Relaxed structures from a DFT study of gaseous ScF3; name: scandium trifluoride

They can include metastable forms and fragments. An ion may have rearranged or come apart. Learned potentials proposed many of the starting structures.

The neutral form of ScF3 (3 F and 1 Sc atoms, singlet), relaxed in ωB97X-D3(BJ):
4
pbc="F F F"
Sc 0 0 0
F 0.889 -1.08 -1.204
F 0.022 1.833 -0.214
F -0.911 -0.753 1.417

The cation of ScF3 (3 F and 1 Sc atoms, charge +1, doublet), relaxed in ωB97X-D3(BJ):
4
pbc="F F F"
Sc 0.644 -0.206 0.158
F 0.758 -1.183 -1.298
F -0.335 1.464 0.08
F -1.066 -0.075 1.06

The anion of ScF3 (3 F and 1 Sc atoms, charge -1, doublet), relaxed in ωB97X-D3(BJ):
4
pbc="F F F"
Sc -0.307 -0.025 -0.219
F 1.042 -1.029 -1.114
F 0.093 1.836 -0.119
F -0.828 -0.781 1.451
